Relaxed structures from a DFT study of La in place of Hf paired with a vacancy of O at the 180° domain wall on (100) in polar orthorhombic (Pca21) HfO2

They can include metastable forms and reference structures, such as a clean host or a free molecule. Learned potentials proposed many of the starting structures, and made any amorphous part.

The defect with the wall at one place (Hf63LaO127, charge +1), relaxed in r2SCAN+rVV10:
191
Lattice="5.0433 5.0175 0 -5.0433 5.0175 0 -0.0796 -0.0986 41.7542" pbc="T T T"
Hf 0.094 4.909 0.189
Hf 0.093 9.926 0.189
O -2.804 5.755 0.611
O 2.238 5.756 0.612
O -1.243 3.39 1.26
O -1.243 8.408 1.26
O 1.275 3.574 1.366
O 1.275 8.592 1.366
O -0.483 0.772 1.947
O -0.483 5.79 1.948
Hf -2.413 4.871 2.449
Hf 2.63 4.871 2.449
Hf 0.062 2.547 2.788
Hf 0.062 7.565 2.788
O -3.09 6.609 3.241
O 1.954 6.609 3.241
O -1.176 3.927 3.853
O 3.867 3.927 3.853
O -3.704 3.91 3.977
O 1.339 3.91 3.977
O -0.599 1.57 4.529
O -0.599 6.587 4.529
Hf -2.446 2.546 5.043
Hf -2.446 7.564 5.043
Hf 0.079 4.873 5.39
Hf 0.079 9.89 5.39
O -3.12 5.848 5.878
O 1.923 5.848 5.878
O -1.185 3.501 6.443
O -1.185 8.518 6.443
O 1.336 3.503 6.587
O 1.336 8.521 6.587
O -0.599 0.832 7.144
O -0.599 5.85 7.144
Hf -2.446 4.877 7.649
Hf 2.597 4.877 7.649
Hf 0.076 2.547 7.993
Hf 0.076 7.565 7.993
O -3.119 6.595 8.492
O 1.924 6.595 8.492
O -1.187 3.919 9.05
O 3.856 3.919 9.05
O -3.71 3.925 9.187
O 1.333 3.925 9.187
O -0.59 1.584 9.774
O -0.59 6.602 9.774
Hf -2.448 2.552 10.254
Hf -2.448 7.57 10.253
Hf 0.08 4.876 10.595
Hf 0.08 9.893 10.595
O -3.095 5.828 11.081
O 1.949 5.828 11.081
O -1.199 3.531 11.663
O -1.199 8.548 11.663
O 1.322 3.484 11.769
O 1.321 8.501 11.768
O -0.502 0.791 12.438
O -0.502 5.809 12.437
Hf -2.458 4.894 12.849
Hf 2.585 4.894 12.849
Hf 0.096 2.571 13.178
Hf 0.096 7.589 13.178
O -2.825 6.738 13.578
O 2.218 6.737 13.578
O -1.298 3.798 14.325
O 3.745 3.799 14.325
O -3.82 4.136 14.319
O 1.224 4.136 14.323
O 0.235 1.725 15.069
O 0.234 6.74 15.068
Hf 2.345 2.577 15.445
Hf 2.346 7.594 15.444
Hf -0.137 4.897 15.774
Hf 4.906 4.898 15.772
O -2.092 5.818 16.212
O 2.952 5.819 16.214
O 1.127 3.494 16.88
O 1.127 8.515 16.869
O -1.397 3.537 16.99
O -1.398 8.554 16.983
O 0.498 0.821 17.569
O 0.5 5.836 17.567
Hf -2.675 4.89 18.027
Hf 2.369 4.89 18.028
Hf -0.146 2.564 18.375
Hf -0.145 7.583 18.365
O -2.004 6.612 18.879
O 3.042 6.61 18.881
O -3.929 3.932 19.438
O 1.118 3.935 19.468
O -1.407 3.936 19.605
O 3.638 3.943 19.591
O 0.532 1.596 20.172
O 0.523 6.599 20.154
Hf 2.38 2.56 20.628
Hf 2.364 7.584 20.629
Hf -0.142 4.885 20.98
Hf 4.892 4.896 20.977
O -1.978 5.874 21.516
O 3.058 5.89 21.527
O 1.096 8.552 22.006
O 1.122 3.513 22.092
O -1.419 3.51 22.221
O -1.412 8.522 22.168
O 0.494 0.837 22.84
O 0.55 5.852 22.774
Hf -2.68 4.871 23.233
Hf 2.402 4.898 23.239
Hf -0.13 2.624 23.609
Hf -0.196 7.533 23.552
O -2.026 6.536 24.163
O 3.132 6.531 24.259
O -3.872 3.761 24.547
O 3.578 3.835 24.7
O 1.14 4.103 24.744
O -1.414 3.947 24.857
O 0.552 1.896 25.411
O 0.356 6.676 25.499
Hf 2.4 2.562 25.89
Hf 2.3 7.583 25.891
La 4.857 4.985 26.105
Hf -0.128 4.853 26.217
O -2.296 5.796 26.818
O 2.71 5.858 26.844
O 1.102 3.391 27.447
O -1.374 3.457 27.456
O -1.47 8.503 27.547
O 1.154 8.545 27.485
O 0.329 5.728 28.108
Hf -2.517 4.764 28.586
Hf 2.323 4.861 28.569
Hf -0.161 7.555 28.88
Hf -0.149 2.715 29.006
O -2.01 6.549 29.414
O 3.157 6.559 29.39
O -3.884 3.942 29.956
O -1.349 3.906 30.125
O 3.66 3.874 30.116
O 1.134 3.952 30.057
O 0.597 1.477 30.449
O 0.576 6.592 30.647
Hf 2.42 2.518 31.178
Hf 2.383 7.523 31.199
Hf -0.113 9.861 31.509
Hf -0.089 4.905 31.597
O -1.933 5.841 32.026
O 3.09 5.833 32.006
O 1.146 3.468 32.577
O 1.145 8.502 32.568
O -1.376 3.496 32.71
O -1.365 8.51 32.712
O 0.58 0.85 33.193
O 0.598 5.854 33.275
Hf 2.427 4.846 33.811
Hf -2.638 4.861 33.799
Hf -0.116 2.53 34.142
Hf -0.119 7.556 34.156
O -1.955 6.575 34.622
O 3.093 6.568 34.621
O -3.906 3.914 35.17
O 1.143 3.909 35.175
O -1.379 3.903 35.318
O 3.667 3.901 35.326
O 0.567 1.545 35.859
O 0.561 6.577 35.881
Hf -2.641 2.537 36.407
Hf 2.399 2.535 36.411
Hf -0.122 4.866 36.755
Hf -0.12 9.886 36.761
O -1.968 5.835 37.232
O 3.077 5.838 37.233
O 1.135 3.494 37.785
O 1.138 8.514 37.785
O -1.39 3.485 37.911
O -1.391 8.503 37.913
O 0.524 0.806 38.514
O 0.521 5.818 38.517
Hf -2.627 4.857 39.014
Hf 2.414 4.858 39.014
Hf -0.16 2.538 39.351
Hf -0.159 7.553 39.35
O -2.093 6.641 39.812
O 2.949 6.642 39.812
O -3.841 3.828 40.398
O 1.203 3.828 40.399
O -1.319 4.022 40.502
O 3.724 4.022 40.502
O 0.222 1.644 41.151
O 0.221 6.663 41.152
Hf -2.662 2.493 41.613
Hf 2.382 2.493 41.613

The defect with the wall at one place (Hf63LaO127, charge +1), relaxed in r2SCAN+rVV10:
191
Lattice="5.0433 5.0175 0 -5.0433 5.0175 0 -0.0796 -0.0986 41.7542" pbc="T T T"
Hf -4.946 4.932 0.146
Hf 0.096 4.932 0.147
O -2.789 5.781 0.593
O 2.251 5.782 0.593
O -1.24 3.409 1.241
O -1.24 8.426 1.24
O 1.28 3.599 1.346
O 1.28 8.617 1.346
O -0.471 0.79 1.93
O -0.47 5.807 1.931
Hf -2.401 4.892 2.408
Hf 2.641 4.892 2.408
Hf 0.071 2.569 2.746
Hf 0.071 7.587 2.746
O -3.08 6.627 3.226
O 1.964 6.628 3.226
O -1.165 3.946 3.833
O 3.879 3.946 3.829
O -3.692 3.932 3.958
O 1.351 3.931 3.96
O -0.588 1.593 4.512
O -0.588 6.609 4.511
Hf -2.432 2.566 5.002
Hf -2.431 7.583 5.002
Hf 0.091 4.892 5.349
Hf 0.092 9.911 5.346
O -3.111 5.874 5.868
O 1.932 5.874 5.866
O -1.17 3.523 6.426
O -1.17 8.544 6.415
O 1.352 3.525 6.577
O 1.353 8.542 6.57
O -0.589 0.857 7.124
O -0.592 5.872 7.122
Hf -2.429 4.9 7.61
Hf 2.616 4.9 7.609
Hf 0.09 7.586 7.947
Hf 0.09 2.567 7.956
O -3.117 6.604 8.489
O 1.931 6.607 8.487
O -1.17 3.938 9.04
O 3.877 3.934 9.01
O 1.354 3.943 9.19
O -3.691 3.95 9.176
O -0.588 6.599 9.732
O -0.596 1.596 9.75
Hf -2.435 2.566 10.213
Hf -2.419 7.59 10.214
Hf -4.944 4.905 10.559
Hf 0.089 4.893 10.562
O -3.118 5.901 11.12
O 1.917 5.885 11.108
O -1.148 8.562 11.586
O -1.173 3.522 11.672
O 1.367 3.517 11.806
O 1.361 8.53 11.753
O -0.55 0.847 12.423
O -0.606 5.861 12.357
Hf -2.454 4.905 12.824
Hf 2.628 4.878 12.818
Hf 0.145 7.54 13.136
Hf 0.078 2.632 13.193
O 1.971 6.541 13.749
O -3.188 6.536 13.847
O -1.222 8.785 14.131
O -3.629 3.841 14.285
O -1.19 4.109 14.328
O 1.363 3.952 14.442
O -0.608 1.899 14.993
O -0.407 6.682 15.084
Hf -2.453 2.567 15.474
Hf -2.35 7.589 15.475
La -4.907 4.993 15.689
Hf 0.078 4.86 15.801
O 2.239 5.8 16.4
O -2.757 5.863 16.428
O -1.153 3.395 17.032
O 1.322 3.46 17.039
O 1.418 8.509 17.131
O -1.204 8.552 17.069
O -0.379 5.733 17.695
Hf 2.465 4.768 18.168
Hf -2.374 4.866 18.154
Hf 0.11 7.562 18.465
Hf 0.097 2.719 18.591
O -3.207 6.566 18.973
O 1.966 6.558 18.994
O 3.833 3.95 19.541
O -1.185 3.958 19.642
O -3.713 3.881 19.697
O 1.296 3.914 19.704
O -0.64 1.487 20.046
O -0.62 6.6 20.239
Hf -2.471 2.525 20.762
Hf -2.435 7.529 20.781
Hf 0.065 9.864 21.094
Hf 0.041 4.909 21.183
O -3.127 5.83 21.584
O 1.893 5.838 21.603
O -1.196 3.472 22.162
O -1.196 8.506 22.151
O 1.325 3.494 22.281
O 1.314 8.51 22.286
O -0.609 0.839 22.803
O -0.624 5.843 22.883
Hf -2.473 4.847 23.393
Hf 2.59 4.86 23.381
Hf 0.073 2.535 23.724
Hf 0.076 7.562 23.738
O -3.105 6.601 24.176
O 1.944 6.608 24.178
O -1.203 3.892 24.762
O 3.845 3.897 24.755
O -3.728 3.927 24.875
O 1.318 3.929 24.865
O -0.509 1.597 25.515
O -0.506 6.627 25.535
Hf -2.458 2.526 25.986
Hf -2.461 7.545 25.982
Hf 0.106 4.849 26.312
Hf -4.942 4.85 26.32
O -2.834 5.702 26.676
O 2.218 5.699 26.676
O 1.224 3.29 27.422
O -1.294 3.627 27.417
O 1.225 8.309 27.425
O -1.297 8.643 27.418
O 0.224 0.693 28.166
O 0.232 5.707 28.165
Hf -2.682 4.855 28.581
Hf 2.361 4.857 28.581
Hf -0.132 2.536 28.912
Hf -0.132 7.55 28.91
O -2.088 6.638 29.303
O 2.954 6.64 29.304
O -3.91 3.946 29.978
O 1.134 3.946 29.978
O -1.389 3.898 30.081
O 3.654 3.896 30.081
O 0.508 1.6 30.661
O 0.508 6.618 30.662
Hf -2.666 2.554 31.165
Hf 2.378 2.554 31.165
Hf -0.137 4.877 31.507
Hf 4.906 4.877 31.506
O -1.995 5.843 31.967
O 3.048 5.843 31.967
O 1.127 3.502 32.559
O 1.126 8.52 32.559
O -1.396 3.51 32.695
O -1.396 8.528 32.695
O 0.537 0.834 33.249
O 0.537 5.852 33.249
Hf -2.657 4.88 33.767
Hf 2.386 4.88 33.767
Hf -0.135 2.55 34.111
Hf -0.135 7.568 34.111
O -1.981 6.597 34.597
O 3.062 6.597 34.597
O -3.915 3.926 35.159
O 1.128 3.926 35.159
O -1.393 3.926 35.302
O 3.651 3.926 35.302
O 0.544 1.579 35.863
O 0.543 6.596 35.863
Hf -2.655 2.556 36.37
Hf 2.388 2.556 36.37
Hf -0.13 4.883 36.717
Hf 4.913 4.883 36.717
O -1.977 5.857 37.213
O 3.067 5.857 37.213
O 1.131 3.517 37.769
O 1.131 8.535 37.769
O -1.397 3.502 37.893
O -1.397 8.52 37.892
O 0.517 0.82 38.501
O 0.517 5.837 38.501
Hf -2.633 4.88 38.972
Hf 2.41 4.88 38.972
Hf -0.158 2.557 39.311
Hf -0.159 7.575 39.31
O -2.091 6.659 39.793
O 2.954 6.658 39.795
O -3.842 3.851 40.379
O 1.202 3.852 40.38
O -1.322 4.04 40.484
O 3.721 4.04 40.484
O 0.232 1.669 41.133
O 0.229 6.687 41.133
Hf -2.658 2.518 41.571
Hf 2.386 2.518 41.571

The defect with the wall at one place (Hf63LaO127, charge +1), relaxed in r2SCAN+rVV10:
191
Lattice="5.0433 5.0175 0 -5.0433 5.0175 0 -0.0796 -0.0986 41.7542" pbc="T T T"
Hf 0.089 4.915 0.169
Hf 0.089 9.933 0.169
O -2.803 5.763 0.603
O 2.24 5.763 0.603
O -1.248 3.394 1.252
O -1.248 8.411 1.252
O 1.271 3.581 1.357
O 1.271 8.598 1.357
O -0.483 0.775 1.941
O -0.483 5.792 1.941
Hf -2.415 4.876 2.429
Hf 2.629 4.876 2.429
Hf 0.059 2.553 2.768
Hf 0.059 7.57 2.768
O -3.092 6.613 3.233
O 1.951 6.613 3.233
O -1.179 3.93 3.844
O 3.864 3.93 3.844
O -3.707 3.916 3.967
O 1.337 3.916 3.968
O -0.6 1.576 4.522
O -0.601 6.593 4.522
Hf -2.448 2.55 5.023
Hf -2.448 7.567 5.023
Hf 0.077 4.876 5.37
Hf 0.076 9.894 5.37
O -3.123 5.853 5.872
O 1.92 5.853 5.871
O -1.188 3.505 6.434
O -1.188 8.523 6.434
O 1.333 3.506 6.578
O 1.333 8.523 6.577
O -0.602 0.835 7.138
O -0.601 5.852 7.138
Hf -2.449 4.881 7.629
Hf 2.594 4.882 7.629
Hf 0.073 2.552 7.974
Hf 0.072 7.569 7.973
O -3.122 6.598 8.486
O 1.92 6.598 8.485
O -1.191 3.921 9.042
O 3.852 3.921 9.041
O -3.715 3.931 9.176
O 1.33 3.928 9.179
O -0.592 1.588 9.768
O -0.594 6.606 9.768
Hf -2.452 2.554 10.234
Hf -2.451 7.572 10.234
Hf 0.076 4.877 10.576
Hf 0.075 9.895 10.575
O -3.102 5.832 11.075
O 1.947 5.829 11.071
O -1.202 3.531 11.658
O -1.204 8.555 11.654
O 1.317 3.487 11.764
O 1.315 8.5 11.754
O -0.509 0.799 12.436
O -0.503 5.807 12.427
Hf -2.461 4.894 12.826
Hf 2.579 4.901 12.832
Hf 0.098 2.573 13.164
Hf 0.081 7.595 13.158
O -2.812 6.743 13.566
O 2.2 6.738 13.572
O -1.3 3.795 14.322
O 3.744 3.818 14.315
O -3.827 4.144 14.295
O 1.223 4.139 14.327
O 0.259 1.735 15.078
O 0.21 6.732 15.056
Hf 2.345 2.577 15.427
Hf 2.327 7.606 15.42
Hf -0.144 4.892 15.759
Hf 4.903 4.908 15.76
O -2.103 5.816 16.209
O 2.958 5.85 16.223
O 1.099 8.528 16.817
O 1.132 3.493 16.902
O -1.407 8.543 16.936
O -1.413 3.529 16.989
O 0.449 0.809 17.641
O 0.504 5.824 17.569
Hf -2.688 4.868 18.008
Hf 2.393 4.9 18.008
Hf -0.197 7.543 18.323
Hf -0.137 2.626 18.382
O -2.053 6.555 18.905
O 3.103 6.55 19.005
O 1.172 8.785 19.332
O 3.578 3.841 19.468
O 1.146 4.108 19.526
O -1.414 3.955 19.626
O 0.531 1.91 20.192
O 0.34 6.684 20.271
Hf 2.393 2.569 20.656
Hf 2.299 7.588 20.663
La 4.862 4.987 20.878
Hf -0.125 4.856 20.986
O -2.315 5.8 21.583
O 2.703 5.859 21.606
O 1.104 3.394 22.219
O -1.375 3.463 22.224
O -1.471 8.507 22.315
O 1.154 8.543 22.256
O 0.326 5.731 22.878
Hf 2.323 4.865 23.337
Hf -2.519 4.769 23.354
Hf -0.161 7.558 23.649
Hf -0.149 2.719 23.774
O -2.01 6.553 24.182
O 3.158 6.562 24.156
O -3.884 3.948 24.725
O 1.134 3.956 24.825
O -1.349 3.909 24.893
O 3.66 3.877 24.885
O 0.597 1.481 25.217
O 0.578 6.596 25.414
Hf 2.421 2.522 25.947
Hf 2.384 7.526 25.967
Hf -0.111 9.864 26.276
Hf -0.087 4.909 26.365
O -1.929 5.846 26.794
O 3.094 5.838 26.774
O 1.148 3.472 27.345
O 1.147 8.505 27.335
O -1.375 3.501 27.481
O -1.363 8.516 27.482
O 0.586 0.853 27.958
O 0.604 5.858 28.039
Hf 2.429 4.849 28.58
Hf -2.636 4.864 28.568
Hf -0.112 2.532 28.908
Hf -0.114 7.559 28.923
O -1.946 6.575 29.392
O 3.102 6.567 29.391
O -3.902 3.917 29.937
O 1.147 3.912 29.943
O -1.376 3.901 30.092
O 3.67 3.899 30.1
O 0.58 1.544 30.617
O 0.573 6.575 30.638
Hf -2.634 2.537 31.179
Hf 2.406 2.534 31.183
Hf -0.117 4.87 31.52
Hf -0.116 9.889 31.526
O -1.955 5.841 32.002
O 3.091 5.845 32.003
O 1.14 3.492 32.55
O 1.142 8.513 32.55
O -1.379 3.498 32.705
O -1.38 8.517 32.707
O 0.568 0.835 33.245
O 0.565 5.848 33.248
Hf -2.639 4.865 33.788
Hf 2.402 4.866 33.788
Hf -0.125 2.536 34.129
Hf -0.124 7.551 34.129
O -1.963 6.581 34.613
O 3.08 6.581 34.613
O -3.908 3.91 35.161
O 1.135 3.91 35.162
O -1.385 3.91 35.314
O 3.658 3.91 35.314
O 0.555 1.56 35.868
O 0.555 6.577 35.869
Hf -2.65 2.542 36.391
Hf 2.394 2.542 36.391
Hf -0.127 4.871 36.738
Hf -0.128 9.888 36.737
O -1.973 5.842 37.224
O 3.07 5.842 37.224
O 1.131 3.502 37.776
O 1.131 8.52 37.776
O -1.396 3.49 37.904
O -1.396 8.507 37.904
O 0.517 0.807 38.51
O 0.517 5.825 38.51
Hf -2.634 4.864 38.994
Hf 2.409 4.864 38.994
Hf -0.163 2.542 39.331
Hf -0.163 7.559 39.331
O -2.096 6.645 39.804
O 2.948 6.645 39.805
O -3.846 3.834 40.389
O 1.197 3.835 40.389
O -1.326 4.026 40.495
O 3.718 4.026 40.495
O 0.222 1.652 41.143
O 0.221 6.67 41.143
Hf -2.665 2.5 41.593
Hf 2.378 2.5 41.593

The defect with the wall at one place (Hf63LaO127, charge +1), relaxed in r2SCAN+rVV10:
191
Lattice="5.0433 5.0175 0 -5.0433 5.0175 0 -0.0796 -0.0986 41.7542" pbc="T T T"
Hf 0.09 4.917 0.168
Hf 0.09 9.934 0.168
O -2.803 5.764 0.603
O 2.24 5.764 0.603
O -1.248 3.395 1.251
O -1.248 8.413 1.251
O 1.272 3.582 1.357
O 1.272 8.6 1.357
O -0.483 0.776 1.94
O -0.483 5.794 1.94
Hf -2.414 4.877 2.429
Hf 2.629 4.877 2.429
Hf 0.06 2.554 2.767
Hf 0.06 7.572 2.767
O -3.092 6.614 3.234
O 1.951 6.614 3.234
O -1.178 3.931 3.843
O 3.865 3.931 3.843
O -3.705 3.916 3.968
O 1.338 3.916 3.969
O -0.601 1.576 4.52
O -0.602 6.594 4.52
Hf -2.447 2.55 5.023
Hf -2.447 7.568 5.023
Hf 0.077 4.878 5.369
Hf 0.077 9.895 5.369
O -3.125 5.856 5.873
O 1.918 5.856 5.873
O -1.187 3.507 6.433
O -1.187 8.524 6.433
O 1.335 3.51 6.582
O 1.335 8.527 6.581
O -0.606 0.838 7.132
O -0.606 5.856 7.132
Hf -2.447 4.883 7.63
Hf 2.596 4.883 7.63
Hf 0.071 2.552 7.973
Hf 0.071 7.569 7.972
O -3.129 6.593 8.49
O 1.913 6.592 8.491
O -1.189 3.923 9.04
O 3.854 3.922 9.039
O -3.712 3.927 9.187
O 1.332 3.926 9.19
O -0.607 1.579 9.748
O -0.608 6.596 9.748
Hf -2.452 2.552 10.235
Hf -2.452 7.569 10.235
Hf 0.073 4.883 10.58
Hf 0.071 9.899 10.576
O -3.13 5.856 11.098
O 1.92 5.855 11.1
O -1.193 8.535 11.649
O -1.192 3.516 11.651
O 1.329 3.508 11.794
O 1.327 8.52 11.785
O -0.597 0.833 12.38
O -0.595 5.851 12.377
Hf -2.454 4.885 12.837
Hf 2.593 4.883 12.841
Hf 0.076 2.557 13.183
Hf 0.069 7.582 13.18
O -3.095 6.628 13.679
O 1.933 6.62 13.689
O -1.2 3.909 14.267
O 3.843 3.904 14.265
O 1.322 3.95 14.383
O -3.732 3.965 14.356
O -0.525 6.63 15.046
O -0.497 1.637 15.051
Hf -2.467 2.553 15.423
Hf -2.468 7.555 15.438
Hf -4.954 4.867 15.781
Hf 0.099 4.865 15.767
O -2.88 5.725 16.19
O 2.223 5.736 16.192
O -1.306 3.639 16.928
O 1.204 8.307 16.878
O -1.3 8.641 16.899
O 1.234 3.311 16.962
O 0.224 5.688 17.685
O 0.192 0.697 17.753
Hf -2.694 4.831 18.027
Hf 2.367 4.875 18.038
Hf -0.173 7.525 18.339
Hf -0.132 2.595 18.386
O -2.155 6.572 18.863
O 2.987 6.594 18.949
O -3.863 3.784 19.364
O 3.587 3.807 19.465
O -1.401 3.939 19.624
O 1.17 4.112 19.561
O 0.472 1.941 20.229
O 0.311 6.694 20.289
Hf 2.376 2.563 20.656
Hf 2.303 7.594 20.675
La 4.863 4.974 20.873
Hf -0.124 4.851 20.988
O -2.352 5.789 21.575
O 2.7 5.853 21.593
O 1.105 3.397 22.231
O -1.377 3.471 22.227
O -1.474 8.503 22.312
O 1.151 8.536 22.264
O 0.321 5.729 22.88
Hf 2.322 4.863 23.335
Hf -2.525 4.771 23.358
Hf -0.165 7.557 23.65
Hf -0.15 2.722 23.776
O -2.015 6.555 24.18
O 3.155 6.564 24.151
O -3.886 3.95 24.728
O 1.134 3.96 24.828
O -1.352 3.911 24.896
O 3.658 3.879 24.884
O 0.595 1.484 25.219
O 0.574 6.599 25.416
Hf 2.418 2.524 25.947
Hf 2.382 7.528 25.968
Hf -0.113 9.865 26.277
Hf -0.089 4.91 26.366
O -1.932 5.848 26.794
O 3.091 5.839 26.773
O 1.147 3.473 27.346
O 1.146 8.507 27.336
O -1.377 3.503 27.482
O -1.365 8.517 27.483
O 0.584 0.854 27.959
O 0.602 5.859 28.04
Hf -2.638 4.866 28.569
Hf 2.428 4.851 28.58
Hf -0.113 2.534 28.909
Hf -0.116 7.56 28.924
O -1.947 6.576 29.392
O 3.1 6.569 29.391
O -3.903 3.919 29.938
O 1.146 3.913 29.944
O -1.377 3.902 30.093
O 3.669 3.901 30.101
O 0.579 1.545 30.618
O 0.572 6.577 30.639
Hf -2.636 2.538 31.18
Hf 2.405 2.535 31.183
Hf -0.118 4.871 31.52
Hf -0.117 9.891 31.527
O -1.956 5.843 32.003
O 3.09 5.846 32.003
O 1.139 3.494 32.551
O 1.142 8.514 32.551
O -1.38 3.5 32.706
O -1.381 8.518 32.708
O 0.567 0.837 33.246
O 0.564 5.849 33.249
Hf -2.64 4.867 33.788
Hf 2.401 4.868 33.788
Hf -0.125 2.538 34.13
Hf -0.125 7.553 34.129
O -1.964 6.582 34.613
O 3.079 6.582 34.613
O -3.909 3.912 35.162
O 1.135 3.912 35.163
O -1.385 3.912 35.314
O 3.658 3.912 35.314
O 0.554 1.561 35.868
O 0.554 6.579 35.869
Hf -2.65 2.544 36.392
Hf 2.394 2.544 36.392
Hf -0.127 4.872 36.738
Hf -0.128 9.889 36.737
O -1.973 5.844 37.224
O 3.07 5.844 37.224
O 1.131 3.504 37.776
O 1.131 8.521 37.776
O -1.396 3.491 37.904
O -1.396 8.509 37.904
O 0.517 0.808 38.51
O 0.517 5.826 38.51
Hf -2.634 4.866 38.994
Hf 2.41 4.866 38.994
Hf -0.163 2.543 39.332
Hf -0.163 7.561 39.332
O -2.095 6.647 39.804
O 2.948 6.647 39.804
O -3.845 3.836 40.389
O 1.198 3.836 40.389
O -1.325 4.027 40.495
O 3.718 4.027 40.495
O 0.222 1.654 41.143
O 0.222 6.671 41.143
Hf -2.665 2.502 41.593
Hf 2.378 2.502 41.593

The defect with the wall at one place (Hf63LaO127, charge +1), relaxed in r2SCAN+rVV10:
191
Lattice="5.0433 5.0175 0 -5.0433 5.0175 0 -0.0796 -0.0986 41.7542" pbc="T T T"
Hf -4.953 4.93 0.168
Hf 0.091 4.93 0.168
O -2.809 5.774 0.602
O 2.234 5.774 0.602
O -1.255 3.405 1.251
O -1.255 8.423 1.251
O 1.265 3.592 1.358
O 1.265 8.61 1.358
O -0.493 0.786 1.938
O -0.493 5.803 1.938
Hf -2.425 4.886 2.429
Hf 2.618 4.886 2.429
Hf 0.046 2.564 2.767
Hf 0.046 7.581 2.767
O -3.109 6.621 3.232
O 1.934 6.621 3.232
O -1.196 3.938 3.844
O 3.847 3.938 3.843
O -3.724 3.924 3.971
O 1.319 3.924 3.971
O -0.624 1.583 4.517
O -0.624 6.6 4.517
Hf -2.47 2.555 5.023
Hf -2.47 7.573 5.023
Hf 0.051 4.884 5.369
Hf 0.051 9.901 5.369
O -3.155 5.864 5.873
O 1.888 5.865 5.873
O -1.217 3.513 6.433
O -1.217 8.531 6.432
O 1.305 3.516 6.586
O 1.305 8.533 6.585
O -0.642 0.844 7.128
O -0.642 5.861 7.128
Hf -2.482 4.888 7.631
Hf 2.562 4.889 7.631
Hf 0.033 2.557 7.972
Hf 0.034 7.574 7.972
O -3.176 6.591 8.493
O 1.868 6.592 8.493
O -1.231 3.924 9.04
O 3.812 3.924 9.037
O -3.753 3.927 9.197
O 1.291 3.926 9.198
O -0.661 1.579 9.74
O -0.661 6.595 9.739
Hf -2.498 2.552 10.239
Hf 2.545 2.551 10.237
Hf 0.019 4.884 10.579
Hf 0.019 9.903 10.576
O -3.193 5.868 11.11
O 1.85 5.867 11.108
O -1.246 8.539 11.641
O -1.246 3.518 11.652
O 1.274 3.512 11.814
O 1.275 8.531 11.807
O -0.679 5.864 12.35
O -0.675 0.849 12.356
Hf -2.514 4.889 12.844
Hf 2.531 4.888 12.845
Hf 0.004 2.556 13.19
Hf 0.004 7.575 13.18
O -3.212 6.587 13.726
O 1.837 6.593 13.72
O 3.786 3.916 14.24
O -1.263 3.917 14.268
O -3.785 3.94 14.415
O 1.261 3.93 14.427
O -0.694 1.578 14.99
O -0.688 6.58 14.961
Hf -2.535 2.549 15.448
Hf 2.525 2.554 15.449
Hf -0.013 4.875 15.798
Hf 0.003 9.907 15.795
O 1.818 5.863 16.339
O -3.227 5.887 16.362
O -1.254 8.56 16.812
O -1.28 3.508 16.893
O 1.257 3.486 17.039
O 1.246 8.503 16.988
O -0.713 5.857 17.589
O -0.662 0.826 17.708
Hf 2.516 4.859 18.047
Hf -2.563 4.874 18.063
Hf -0.031 2.62 18.441
Hf 0.03 7.532 18.374
O 1.833 6.528 18.992
O -3.303 6.477 19.127
O 3.683 3.703 19.353
O -3.743 3.826 19.52
O -1.279 4.079 19.501
O 1.277 3.928 19.609
O -0.586 2.002 20.364
O -0.642 6.639 20.405
Hf 2.498 2.527 20.724
Hf -2.513 2.598 20.698
La 4.973 4.948 20.914
Hf 0.124 4.892 20.993
O 2.326 5.703 21.413
O -3.19 5.981 21.934
O 1.188 3.391 22.202
O -1.288 3.797 22.189
O 1.29 8.333 22.274
O -1.381 8.58 22.351
O 0.352 5.726 22.934
Hf 2.349 4.892 23.328
Hf -2.544 4.831 23.416
Hf -0.06 2.729 23.704
Hf -0.074 7.557 23.665
O 3.306 6.564 23.939
O -1.867 6.554 24.231
O -3.828 3.954 24.745
O 1.21 3.957 24.801
O -1.276 3.862 24.913
O 3.732 3.896 24.91
O 0.686 1.5 25.186
O 0.73 6.582 25.4
Hf 2.49 2.551 25.942
Hf -2.582 2.555 25.985
Hf -0.027 4.922 26.338
Hf -0.046 9.903 26.269
O 3.183 5.879 26.741
O -1.854 5.871 26.8
O 1.207 3.504 27.331
O 1.219 8.529 27.325
O -1.311 3.533 27.502
O -1.3 8.553 27.493
O 0.658 0.883 27.957
O 0.67 5.886 28.023
Hf -2.572 4.893 28.572
Hf 2.483 4.876 28.573
Hf -0.051 2.556 28.906
Hf -0.057 7.578 28.918
O -1.883 6.598 29.398
O 3.161 6.589 29.384
O -3.848 3.938 29.93
O 1.204 3.936 29.935
O -1.321 3.921 30.1
O 3.722 3.922 30.103
O 0.635 1.566 30.617
O 0.628 6.594 30.634
Hf -2.586 2.56 31.177
Hf 2.457 2.56 31.183
Hf -0.071 4.895 31.52
Hf -0.07 9.913 31.523
O -1.907 5.866 32.006
O 3.137 5.868 32.003
O 1.182 3.515 32.546
O 1.185 8.534 32.545
O -1.338 3.522 32.708
O -1.338 8.541 32.709
O 0.608 0.857 33.246
O 0.607 5.872 33.249
Hf -2.603 4.885 33.787
Hf 2.439 4.887 33.788
Hf -0.091 2.555 34.129
Hf -0.091 7.572 34.128
O -1.93 6.601 34.615
O 3.113 6.601 34.615
O -3.878 3.93 35.159
O 1.165 3.93 35.16
O -1.356 3.929 35.315
O 3.687 3.929 35.315
O 0.582 1.578 35.869
O 0.582 6.596 35.87
Hf -2.625 2.562 36.391
Hf 2.419 2.562 36.391
Hf -0.105 4.891 36.737
Hf -0.106 9.908 36.737
O -1.953 5.861 37.226
O 3.09 5.861 37.226
O 1.148 3.52 37.775
O 1.148 8.537 37.774
O -1.379 3.508 37.904
O -1.379 8.526 37.904
O 0.532 0.825 38.512
O 0.532 5.842 38.512
Hf -2.622 4.88 38.993
Hf 2.422 4.88 38.993
Hf -0.153 2.558 39.331
Hf -0.153 7.575 39.331
O -2.087 6.662 39.806
O 2.956 6.661 39.806
O -3.84 3.85 40.388
O 1.204 3.85 40.388
O -1.32 4.042 40.495
O 3.724 4.041 40.495
O 0.226 1.668 41.144
O 0.226 6.686 41.144
Hf -2.667 2.512 41.592
Hf 2.376 2.512 41.592
